Relaxed structures from a DFT study of the hcp Ru(0001) / R-3m CaSi2(11-20) junction

They can include metastable forms and reference structures, such as a clean host or a free molecule. Learned potentials proposed many of the starting structures, and made any amorphous part.

The stack (Ca33Ru159Si66), relaxed in r2SCAN under constraints:
258
Lattice="10.9338 0 0 -2.8138 18.5615 0 0 0 33" pbc="T T F"
Ru -0.007 1.55 6.5
Ru 2.726 1.55 6.5
Ru 5.459 1.55 6.5
Ru 8.193 1.55 6.5
Ru 1.349 3.871 6.5
Ru 4.083 3.871 6.5
Ru 6.816 3.871 6.5
Ru 9.55 3.871 6.5
Ru -0.028 6.191 6.5
Ru 2.706 6.191 6.5
Ru 5.439 6.191 6.5
Ru 8.173 6.191 6.5
Ru 1.329 8.511 6.5
Ru 4.063 8.511 6.5
Ru 6.796 8.511 6.5
Ru 9.529 8.511 6.5
Ru -0.048 10.831 6.5
Ru 2.686 10.831 6.5
Ru 5.419 10.831 6.5
Ru 8.153 10.831 6.5
Ru -1.424 13.151 6.5
Ru 1.309 13.151 6.5
Ru 4.042 13.151 6.5
Ru 6.776 13.151 6.5
Ru -0.068 15.472 6.5
Ru 2.666 15.472 6.5
Ru 5.399 15.472 6.5
Ru 8.133 15.472 6.5
Ru -1.445 17.792 6.5
Ru 1.289 17.792 6.5
Ru 4.022 17.792 6.5
Ru 6.756 17.792 6.5
Ru 1.357 2.317 8.63
Ru 4.091 2.317 8.63
Ru 6.824 2.317 8.63
Ru 9.558 2.317 8.63
Ru -0.019 4.637 8.63
Ru 2.714 4.637 8.63
Ru 5.448 4.637 8.63
Ru 8.181 4.637 8.63
Ru 1.337 6.957 8.63
Ru 4.071 6.957 8.63
Ru 6.804 6.957 8.63
Ru 9.538 6.957 8.63
Ru -0.039 9.277 8.63
Ru 2.694 9.277 8.63
Ru 5.427 9.277 8.63
Ru 8.161 9.277 8.63
Ru -1.416 11.597 8.63
Ru 1.317 11.597 8.63
Ru 4.051 11.597 8.63
Ru 6.784 11.597 8.63
Ru -0.06 13.917 8.63
Ru 2.674 13.917 8.63
Ru 5.407 13.917 8.63
Ru 8.141 13.917 8.63
Ru -1.436 16.238 8.63
Ru 1.297 16.238 8.63
Ru 4.031 16.238 8.63
Ru 6.764 16.238 8.63
Ru -2.813 18.558 8.63
Ru -0.08 18.558 8.63
Ru 2.654 18.558 8.63
Ru 5.387 18.558 8.63
Ru 6.799 3.862 10.742
Ru 9.554 3.864 10.732
Ru -0.013 6.191 10.749
Ru 8.186 6.192 10.719
Ru 6.794 8.525 10.723
Ru 9.55 8.52 10.749
Ru 5.42 10.83 10.733
Ru 8.161 10.841 10.739
Ru 6.771 13.161 10.749
Ru -0.001 1.542 10.777
Ru 2.713 1.549 10.778
Ru 5.45 1.548 10.771
Ru 8.19 1.542 10.762
Ru 1.357 3.86 10.765
Ru 4.068 3.862 10.758
Ru 2.71 6.192 10.763
Ru 5.422 6.191 10.753
Ru 1.33 8.519 10.773
Ru 4.054 8.514 10.764
Ru -0.042 10.832 10.781
Ru 2.68 10.836 10.771
Ru -1.423 13.162 10.754
Ru 1.313 13.155 10.761
Ru 4.043 13.163 10.754
Ru -0.067 15.486 10.763
Ru 2.663 15.481 10.761
Ru 5.402 15.483 10.775
Ru 8.131 15.479 10.767
Ru -1.445 17.793 10.77
Ru 1.283 17.801 10.773
Ru 4.019 17.8 10.764
Ru 6.76 17.788 10.771
Ru 8.149 4.655 12.816
Ru 6.825 6.974 12.788
Ru 9.549 6.958 12.821
Ru 8.179 9.277 12.83
Ru 4.08 11.601 12.849
Ru 10.919 0.004 12.926
Ru 1.321 2.322 12.935
Ru 4.086 2.317 12.912
Ru 6.817 2.31 12.87
Ru 9.563 2.309 12.88
Ru 0.002 4.647 12.857
Ru 2.712 4.648 12.905
Ru 5.413 4.642 12.868
Ru 1.358 6.962 12.877
Ru 4.063 6.976 12.906
Ru -0.025 9.295 12.93
Ru 2.698 9.287 12.919
Ru 5.429 9.286 12.855
Ru -1.392 11.608 12.855
Ru 1.301 11.591 12.902
Ru 6.773 11.593 12.851
Ru -0.032 13.928 12.855
Ru 2.677 13.908 12.877
Ru 5.389 13.932 12.879
Ru 8.125 13.931 12.881
Ru -1.436 16.229 12.923
Ru 6.767 16.235 12.932
Ru 1.288 16.283 12.894
Ru 4.014 16.25 12.922
Ru 2.612 18.547 12.892
Ru 5.422 18.549 12.906
Ru -0.055 18.551 12.924
Ru 8.168 6.254 14.845
Ru 6.817 8.479 14.844
Ru 6.78 3.895 14.908
Ru 9.485 3.949 14.884
Ru 5.528 6.24 14.939
Ru -0.052 6.255 14.926
Ru 8.181 10.789 14.925
Ru -1.363 13.17 14.935
Ru 8.176 1.541 14.999
Ru 2.718 1.631 15.042
Ru 4.066 3.942 14.986
Ru 1.378 8.501 15.031
Ru 9.469 8.487 14.997
Ru 5.422 10.779 14.974
Ru 2.699 10.866 14.976
Ru 1.287 13.14 14.976
Ru 4.001 13.102 14.989
Ru 6.743 13.087 14.998
Ru 2.641 15.446 14.993
Ru -0.043 15.499 15.004
Ru -1.463 17.751 15.032
Ru 4.023 17.829 14.997
Ru 5.392 1.547 15.056
Ru 1.348 3.937 15.057
Ru 2.736 6.224 15.07
Ru 4.091 8.553 15.061
Ru 5.371 15.449 15.128
Ru 8.163 15.422 15.093
Ru 6.745 17.786 15.111
Ru -0.055 1.557 15.262
Ru -0.065 10.805 15.404
Si 6.832 2.464 16.752
Si 9.404 2.638 16.847
Si -0.25 4.769 16.758
Si 4.422 5.542 16.85
Si 6.908 11.38 16.824
Si 8.171 13.531 16.811
Si 5.356 13.716 16.843
Si 1.304 16.393 16.789
Si -0.011 18.535 16.767
Si 1.299 2.504 16.938
Si 9.215 9.961 16.922
Si 1.618 10.062 16.909
Si -0.138 12.657 16.913
Si 3.94 16.338 16.857
Si 2.557 18.516 16.883
Si 2.917 7.751 17.026
Si 6.741 16.104 16.959
Si -2.656 18.493 17.001
Ca 7.571 5.201 17.343
Ca -0.145 7.597 17.65
Ca 6.314 8.448 17.587
Ca 2.538 13.807 17.605
Ca 4.092 2.539 17.704
Ca 4.22 11.043 17.818
Ca -1.417 15.752 17.771
Ca 8.323 0.164 17.867
Ca 2.039 5.062 18.334
Si 6.46 3.008 19.3
Si 8.895 9.337 19.305
Si 0.295 13.17 19.309
Si 5.872 0.68 19.367
Si 8.423 6.99 19.428
Si 5.133 13.654 19.381
Si 6.898 15.297 19.398
Si 0.858 15.522 19.395
Si 10.744 0.845 19.464
Si 1.539 2.467 19.496
Ca 7.94 12.268 19.512
Ca 9.664 3.836 19.608
Si 2.347 7.538 19.644
Ca -0.138 18.31 19.734
Ca 5.214 5.959 19.818
Si 4.218 8.885 19.78
Ca 1.308 10.322 19.805
Ca 3.976 16.398 19.793
Si 7.253 3.822 21.429
Si 1.056 4.114 21.427
Si 2.753 5.837 21.445
Ca -0.098 7.169 21.439
Si -1.096 10.087 21.397
Si 5.562 12.132 21.441
Si -0.661 12.438 21.399
Ca 2.687 13.361 21.425
Ca 8.212 0.942 21.486
Ca 3.959 2.851 21.456
Si 7.635 6.196 21.483
Ca 6.652 9.108 21.457
Si 3.823 10.459 21.529
Ca -1.608 15.281 21.47
Si 1.71 16.205 21.504
Si 6.481 16.584 21.478
Si -2.67 18.179 21.521
Si 2.119 18.556 21.467
Si 5.969 0.755 23.453
Si 10.638 1.108 23.453
Si 1.474 2.781 23.453
Si 6.144 3.135 23.453
Ca 9.596 4.057 23.453
Ca 5.223 6.02 23.453
Si 8.676 6.942 23.453
Si 2.411 7.295 23.453
Si 4.181 8.968 23.453
Si 8.85 9.322 23.453
Ca 1.369 10.244 23.453
Ca 7.93 12.207 23.453
Si 0.449 13.129 23.453
Si 5.118 13.483 23.453
Si 6.888 15.156 23.453
Si 0.623 15.509 23.453
Ca 4.076 16.431 23.453
Ca -0.297 18.394 23.453
Si 4.79 0.041 25.388
Ca 8.243 0.963 25.388
Ca 3.87 2.926 25.388
Si 7.323 3.848 25.388
Si 1.058 4.202 25.388
Si 2.828 5.875 25.388
Si 7.497 6.229 25.388
Ca 0.016 7.15 25.388
Ca 6.576 9.113 25.388
Si -0.905 10.035 25.388
Si 3.765 10.389 25.388
Si 5.534 12.062 25.388
Si -0.73 12.416 25.388
Ca 2.722 13.338 25.388
Ca -1.651 15.301 25.388
Si 1.802 16.222 25.388
Si 6.471 16.576 25.388
Si -2.693 18.249 25.388

The stack (Ca30Ru160Si60), relaxed in r2SCAN under constraints:
250
Lattice="10.9338 0 0 -2.8138 18.5615 0 0 0 33" pbc="T T F"
Ru -0.007 1.55 6.5
Ru 2.726 1.55 6.5
Ru 5.459 1.55 6.5
Ru 8.193 1.55 6.5
Ru 1.349 3.871 6.5
Ru 4.083 3.871 6.5
Ru 6.816 3.871 6.5
Ru 9.55 3.871 6.5
Ru -0.028 6.191 6.5
Ru 2.706 6.191 6.5
Ru 5.439 6.191 6.5
Ru 8.173 6.191 6.5
Ru 1.329 8.511 6.5
Ru 4.063 8.511 6.5
Ru 6.796 8.511 6.5
Ru 9.529 8.511 6.5
Ru -0.048 10.831 6.5
Ru 2.686 10.831 6.5
Ru 5.419 10.831 6.5
Ru 8.153 10.831 6.5
Ru -1.424 13.151 6.5
Ru 1.309 13.151 6.5
Ru 4.042 13.151 6.5
Ru 6.776 13.151 6.5
Ru -0.068 15.472 6.5
Ru 2.666 15.472 6.5
Ru 5.399 15.472 6.5
Ru 8.133 15.472 6.5
Ru -1.445 17.792 6.5
Ru 1.289 17.792 6.5
Ru 4.022 17.792 6.5
Ru 6.756 17.792 6.5
Ru 1.357 2.317 8.63
Ru 4.091 2.317 8.63
Ru 6.824 2.317 8.63
Ru 9.558 2.317 8.63
Ru -0.019 4.637 8.63
Ru 2.714 4.637 8.63
Ru 5.448 4.637 8.63
Ru 8.181 4.637 8.63
Ru 1.337 6.957 8.63
Ru 4.071 6.957 8.63
Ru 6.804 6.957 8.63
Ru 9.538 6.957 8.63
Ru -0.039 9.277 8.63
Ru 2.694 9.277 8.63
Ru 5.427 9.277 8.63
Ru 8.161 9.277 8.63
Ru -1.416 11.597 8.63
Ru 1.317 11.597 8.63
Ru 4.051 11.597 8.63
Ru 6.784 11.597 8.63
Ru -0.06 13.917 8.63
Ru 2.674 13.917 8.63
Ru 5.407 13.917 8.63
Ru 8.141 13.917 8.63
Ru -1.436 16.238 8.63
Ru 1.297 16.238 8.63
Ru 4.031 16.238 8.63
Ru 6.764 16.238 8.63
Ru -2.813 18.558 8.63
Ru -0.08 18.558 8.63
Ru 2.654 18.558 8.63
Ru 5.387 18.558 8.63
Ru 5.448 1.544 10.75
Ru 8.208 1.544 10.727
Ru 2.717 1.552 10.75
Ru 4.08 3.868 10.741
Ru 6.811 3.875 10.74
Ru 5.426 6.197 10.747
Ru 8.169 6.189 10.748
Ru 6.797 8.522 10.734
Ru 4.024 17.797 10.744
Ru -0.002 1.544 10.765
Ru 1.336 3.873 10.763
Ru 9.554 3.881 10.753
Ru -0.019 6.193 10.759
Ru 2.698 6.208 10.757
Ru 1.331 8.519 10.769
Ru 4.04 8.519 10.77
Ru 9.533 8.514 10.767
Ru -0.048 10.831 10.785
Ru 2.687 10.828 10.782
Ru 5.417 10.847 10.777
Ru 8.154 10.839 10.753
Ru -1.42 13.15 10.774
Ru 1.314 13.147 10.771
Ru 4.047 13.147 10.78
Ru 6.783 13.154 10.757
Ru -0.061 15.477 10.776
Ru 2.671 15.477 10.766
Ru 5.404 15.477 10.775
Ru 8.134 15.483 10.756
Ru -1.444 17.801 10.758
Ru 1.288 17.798 10.776
Ru 6.765 17.796 10.782
Ru 6.831 2.305 12.804
Ru 9.567 2.357 12.845
Ru 2.718 4.653 12.828
Ru 6.756 6.954 12.807
Ru 2.733 0.025 12.923
Ru 1.354 2.328 12.915
Ru 4.071 2.316 12.884
Ru -0.052 4.624 12.887
Ru 8.189 4.6 12.857
Ru 5.447 4.67 12.854
Ru 4.087 6.949 12.874
Ru 9.538 6.936 12.867
Ru 1.338 6.988 12.928
Ru -0.035 9.262 12.925
Ru 5.413 9.281 12.864
Ru 8.161 9.292 12.885
Ru -1.429 11.59 12.931
Ru 1.337 11.593 12.914
Ru 4.034 11.585 12.928
Ru 6.807 11.605 12.905
Ru -0.064 13.922 12.888
Ru 2.683 13.931 12.88
Ru 5.433 13.922 12.901
Ru 8.155 13.94 12.855
Ru -1.431 16.266 12.895
Ru 1.313 16.251 12.9
Ru 4.043 16.268 12.878
Ru 6.762 16.255 12.908
Ru -2.806 18.556 12.94
Ru 2.662 18.557 12.913
Ru 5.398 18.557 12.901
Ru 2.67 9.277 12.986
Ru 8.199 1.672 14.823
Ru 4.077 3.952 14.849
Ru 6.749 8.461 14.817
Ru 6.77 3.817 14.92
Ru 8.058 6.174 14.893
Ru 2.733 1.62 14.976
Ru 5.464 1.611 14.951
Ru 1.371 3.937 14.967
Ru -0.044 6.187 14.955
Ru 2.681 6.176 14.991
Ru 9.416 8.452 15.032
Ru 8.121 10.791 14.977
Ru -1.446 13.187 15.002
Ru 1.287 13.162 14.952
Ru 4.111 13.163 14.953
Ru 6.835 13.153 14.989
Ru -0.036 15.492 14.962
Ru 2.731 15.467 14.987
Ru 5.355 15.469 15.016
Ru 8.117 15.484 14.956
Ru -1.411 17.815 15.039
Ru 4.065 17.846 15.031
Ru -0.045 1.627 15.06
Ru 1.274 8.496 15.102
Ru 4.083 8.546 15.086
Ru 2.696 10.842 15.087
Ru 5.469 10.819 15.084
Ru -0.064 10.875 15.076
Ru 1.246 17.859 15.083
Ru 6.729 17.85 15.15
Ru 5.483 6.127 15.536
Ru 9.51 3.963 15.794
Si 5.502 0.131 16.826
Si 9.35 6.43 16.772
Si -0.366 9.333 16.832
Si -0.075 12.517 16.829
Si 6.707 16.111 16.829
Si 1.434 16.208 16.802
Si 0.17 0.06 16.898
Si 0.503 2.969 16.913
Si 3.762 7.047 16.902
Si 4.075 10.111 16.941
Si 5.554 12.525 16.855
Si 7.335 4.752 16.959
Ca 8.381 1.316 17.41
Ca 4.133 3.052 17.379
Ca 7.028 8.686 17.405
Ca 2.818 13.519 17.414
Ca -1.431 15.303 17.438
Ca 1.193 5.803 17.649
Ca 8.2 12.259 18.706
Ca 4.196 16.54 18.68
Ca -0.005 18.472 18.77
Ca 1.63 10.261 18.864
Si 5.956 0.929 19.015
Si 6.543 3.318 18.97
Si 9.174 7.041 19.034
Si 9.427 9.397 18.963
Si 0.503 13.182 19.043
Si 0.957 15.569 19.045
Si 1.589 2.759 19.091
Ca 9.63 4.073 19.129
Si 5.341 13.517 19.082
Si 7.032 15.23 19.089
Si -0.091 1.05 19.157
Ca 5.581 6.081 19.169
Si 2.909 7.519 19.187
Si 4.562 9.195 19.158
Si 5.046 0.108 21.014
Ca 8.404 1.027 21.036
Ca 4.152 2.977 21.015
Si 7.457 3.966 21.031
Si 1.278 4.288 20.986
Si 3.121 5.936 21.027
Si 7.926 6.321 20.953
Ca 6.935 9.243 21.041
Si -0.641 10.135 21.017
Si 5.816 12.166 21.032
Si -0.504 12.493 21.031
Ca 2.936 13.431 21.046
Si 2.04 16.303 21.003
Si 6.666 16.645 21.023
Ca 0.317 7.291 21.083
Si 4.045 10.532 21.073
Ca -1.398 15.358 21.055
Si -2.452 18.256 21.073
Si 6.222 0.842 22.994
Si -0.043 1.196 22.994
Si 1.727 2.869 22.994
Si 6.396 3.223 22.994
Ca 9.849 4.145 22.994
Ca 5.476 6.108 22.994
Si 8.929 7.029 22.994
Si 2.664 7.383 22.994
Si 4.434 9.056 22.994
Si 9.103 9.41 22.994
Ca 1.622 10.332 22.994
Ca 8.183 12.295 22.994
Si 0.701 13.217 22.994
Si 5.371 13.57 22.994
Si 7.14 15.243 22.994
Si 0.876 15.597 22.994
Ca 4.329 16.519 22.994
Ca -0.045 18.482 22.994
Si 5.043 0.129 24.929
Ca 8.496 1.051 24.929
Ca 4.123 3.014 24.929
Si 7.575 3.936 24.929
Si 1.311 4.29 24.929
Si 3.08 5.963 24.929
Si 7.75 6.316 24.929
Ca 0.269 7.238 24.929
Ca 6.829 9.201 24.929
Si -0.652 10.123 24.929
Si 4.017 10.477 24.929
Si 5.787 12.15 24.929
Si -0.478 12.503 24.929
Ca 2.975 13.425 24.929
Ca -1.398 15.388 24.929
Si 2.055 16.31 24.929
Si 6.724 16.664 24.929
Si -2.44 18.337 24.929

The stack (Ca32Ru160Si64, net moment 3.1 μB), relaxed in r2SCAN under constraints:
256
Lattice="10.9338 0 0 -2.8138 18.5615 0 0 0 33" pbc="T T F"
Ru -0.007 1.55 6.5
Ru 2.726 1.55 6.5
Ru 5.459 1.55 6.5
Ru 8.193 1.55 6.5
Ru 1.349 3.871 6.5
Ru 4.083 3.871 6.5
Ru 6.816 3.871 6.5
Ru 9.55 3.871 6.5
Ru -0.028 6.191 6.5
Ru 2.706 6.191 6.5
Ru 5.439 6.191 6.5
Ru 8.173 6.191 6.5
Ru 1.329 8.511 6.5
Ru 4.063 8.511 6.5
Ru 6.796 8.511 6.5
Ru 9.529 8.511 6.5
Ru -0.048 10.831 6.5
Ru 2.686 10.831 6.5
Ru 5.419 10.831 6.5
Ru 8.153 10.831 6.5
Ru -1.424 13.151 6.5
Ru 1.309 13.151 6.5
Ru 4.042 13.151 6.5
Ru 6.776 13.151 6.5
Ru -0.068 15.472 6.5
Ru 2.666 15.472 6.5
Ru 5.399 15.472 6.5
Ru 8.133 15.472 6.5
Ru -1.445 17.792 6.5
Ru 1.289 17.792 6.5
Ru 4.022 17.792 6.5
Ru 6.756 17.792 6.5
Ru 1.357 2.317 8.63
Ru 4.091 2.317 8.63
Ru 6.824 2.317 8.63
Ru 9.558 2.317 8.63
Ru -0.019 4.637 8.63
Ru 2.714 4.637 8.63
Ru 5.448 4.637 8.63
Ru 8.181 4.637 8.63
Ru 1.337 6.957 8.63
Ru 4.071 6.957 8.63
Ru 6.804 6.957 8.63
Ru 9.538 6.957 8.63
Ru -0.039 9.277 8.63
Ru 2.694 9.277 8.63
Ru 5.427 9.277 8.63
Ru 8.161 9.277 8.63
Ru -1.416 11.597 8.63
Ru 1.317 11.597 8.63
Ru 4.051 11.597 8.63
Ru 6.784 11.597 8.63
Ru -0.06 13.917 8.63
Ru 2.674 13.917 8.63
Ru 5.407 13.917 8.63
Ru 8.141 13.917 8.63
Ru -1.436 16.238 8.63
Ru 1.297 16.238 8.63
Ru 4.031 16.238 8.63
Ru 6.764 16.238 8.63
Ru -2.813 18.558 8.63
Ru -0.08 18.558 8.63
Ru 2.654 18.558 8.63
Ru 5.387 18.558 8.63
Ru 0.011 1.557 10.746
Ru 5.448 1.557 10.749
Ru 8.203 1.559 10.716
Ru 6.815 3.897 10.74
Ru -1.426 13.155 10.75
Ru 4.044 13.158 10.748
Ru 1.28 17.786 10.749
Ru 4.012 17.785 10.736
Ru 6.764 17.789 10.732
Ru 2.731 1.554 10.761
Ru 1.361 3.882 10.776
Ru 4.076 3.882 10.767
Ru 9.56 3.89 10.753
Ru -0.027 6.197 10.776
Ru 2.71 6.191 10.783
Ru 5.442 6.201 10.775
Ru 8.176 6.209 10.77
Ru 1.333 8.506 10.762
Ru 4.062 8.504 10.768
Ru 6.799 8.509 10.756
Ru 9.533 8.509 10.77
Ru -0.042 10.833 10.765
Ru 2.681 10.827 10.763
Ru 5.419 10.83 10.771
Ru 8.15 10.833 10.756
Ru 1.31 13.154 10.774
Ru 6.78 13.158 10.765
Ru -0.076 15.472 10.761
Ru 2.661 15.467 10.762
Ru 5.4 15.463 10.755
Ru 8.139 15.465 10.766
Ru -1.44 17.784 10.757
Ru 0.02 0.017 12.85
Ru 8.18 0.022 12.804
Ru 6.851 2.338 12.784
Ru 9.57 2.331 12.824
Ru 2.731 -0.001 12.879
Ru 5.448 0.008 12.857
Ru 1.376 2.345 12.885
Ru 4.102 2.34 12.889
Ru -0.008 4.642 12.902
Ru 2.72 4.648 12.936
Ru 5.444 4.65 12.882
Ru 8.193 4.669 12.884
Ru 4.068 6.943 12.939
Ru 1.336 6.963 12.908
Ru 6.806 6.974 12.918
Ru 9.539 6.957 12.932
Ru -0.04 9.266 12.895
Ru 2.695 9.257 12.894
Ru 5.434 9.25 12.89
Ru 8.158 9.274 12.861
Ru -1.42 11.603 12.873
Ru 1.313 11.607 12.896
Ru 4.026 11.614 12.875
Ru 6.796 11.614 12.873
Ru -0.063 13.927 12.925
Ru 2.668 13.914 12.904
Ru 5.433 13.898 12.918
Ru 8.135 13.923 12.919
Ru -1.465 16.247 12.918
Ru 1.302 16.239 12.879
Ru 4.029 16.237 12.86
Ru 6.773 16.226 12.876
Ru 8.201 1.639 14.848
Ru 6.851 3.84 14.844
Ru -0.028 1.616 14.916
Ru 5.55 1.596 14.939
Ru 5.411 10.795 14.933
Ru 8.142 10.805 14.947
Ru 4.018 17.836 14.892
Ru 1.279 17.86 14.948
Ru 6.697 17.866 14.871
Ru 2.766 1.562 15.004
Ru 1.366 3.861 15.047
Ru 9.511 3.893 15.012
Ru 8.142 6.16 15.044
Ru 1.272 8.482 15.004
Ru 4.12 8.481 14.992
Ru 6.808 8.51 15.024
Ru 9.519 8.542 15.002
Ru -0.073 10.806 14.959
Ru 2.683 10.757 15.008
Ru -1.439 13.103 15.008
Ru 4.067 13.168 15.019
Ru -0.065 15.549 15.016
Ru 2.648 15.519 15.036
Ru 5.398 15.463 14.992
Ru -1.454 17.872 15.034
Ru 4.101 3.904 15.107
Ru 0.009 6.16 15.053
Ru 2.687 6.214 15.054
Ru 5.468 6.17 15.117
Ru 1.309 13.136 15.195
Ru 6.783 13.116 15.184
Ru 8.093 15.477 15.217
Si 10.695 0.107 16.746
Si 4.382 0.885 16.797
Si 1.297 11.374 16.835
Si 4.092 11.522 16.785
Si -0.141 14.004 16.841
Si 4.083 16.407 16.753
Si 6.633 16.53 16.83
Si 2.748 3.048 16.911
Si -0.25 7.758 16.924
Si 5.534 7.832 16.925
Si 6.693 11.252 16.854
Si 2.769 13.945 16.888
Si -1.494 16.425 16.895
Si 3.905 5.529 17.004
Si 9.466 5.558 16.952
Si 8.307 13.831 16.986
Ca 7.514 0.631 17.307
Ca 6.639 4.273 17.505
Ca 2.738 8.734 17.539
Ca -1.497 10.539 17.53
Ca -0.239 2.89 17.566
Ca 1.301 16.476 17.647
Ca 5.587 13.988 17.825
Ca 2.042 0.398 18.323
Ca 8.078 7.568 19.007
Ca 1.289 5.702 19.079
Si 0.338 8.488 19.188
Si 5.242 8.755 19.248
Si 6.941 10.492 19.238
Si 0.878 10.818 19.181
Si 3.664 16.888 19.206
Si 8.419 2.413 19.335
Si 4.204 4.548 19.327
Si 9.008 4.729 19.253
Si 3.115 14.542 19.264
Si 2.41 2.994 19.402
Si 7.943 14.781 19.4
Si -1.224 16.352 19.431
Ca 6.887 17.763 19.521
Ca 5.232 1.527 19.616
Ca 4.05 11.583 19.653
Ca -0.182 13.564 19.659
Si -0.633 7.768 21.245
Si 2.843 1.252 21.284
Si 7.631 1.554 21.343
Ca -0.026 2.556 21.281
Ca 6.691 4.505 21.284
Si 10.029 5.423 21.26
Si 3.841 5.82 21.331
Si 5.646 7.436 21.274
Ca 2.721 8.629 21.299
Ca -1.567 10.561 21.297
Si 1.753 11.51 21.308
Si 6.532 11.842 21.283
Si 2.145 13.858 21.316
Ca 1.215 16.755 21.307
Si 4.503 17.727 21.282
Si -1.681 18.06 21.273
Si 8.28 13.468 21.392
Ca 5.443 14.827 21.351
Ca 5.283 1.349 23.279
Si 8.736 2.27 23.279
Si 2.471 2.624 23.279
Si 4.241 4.297 23.279
Si 8.91 4.651 23.279
Ca 1.429 5.573 23.279
Ca 7.99 7.536 23.279
Si 0.509 8.458 23.279
Si 5.178 8.811 23.279
Si 6.947 10.484 23.279
Si 0.683 10.838 23.279
Ca 4.136 11.76 23.279
Ca -0.238 13.723 23.279
Si 3.215 14.645 23.279
Si 7.884 14.998 23.279
Si -1.28 16.671 23.279
Si 3.389 17.025 23.279
Ca 6.842 17.947 23.279
Si 2.887 1.204 25.214
Si 7.557 1.557 25.214
Ca 0.076 2.479 25.214
Ca 6.636 4.442 25.214
Si 10.089 5.364 25.214
Si 3.824 5.718 25.214
Si 5.594 7.391 25.214
Si -0.671 7.744 25.214
Ca 2.782 8.666 25.214
Ca -1.591 10.629 25.214
Si 1.862 11.551 25.214
Si 6.531 11.905 25.214
Si 8.301 13.578 25.214
Si 2.036 13.932 25.214
Ca 5.489 14.853 25.214
Ca 1.116 16.816 25.214
Si 4.568 17.738 25.214
Si -1.696 18.092 25.214
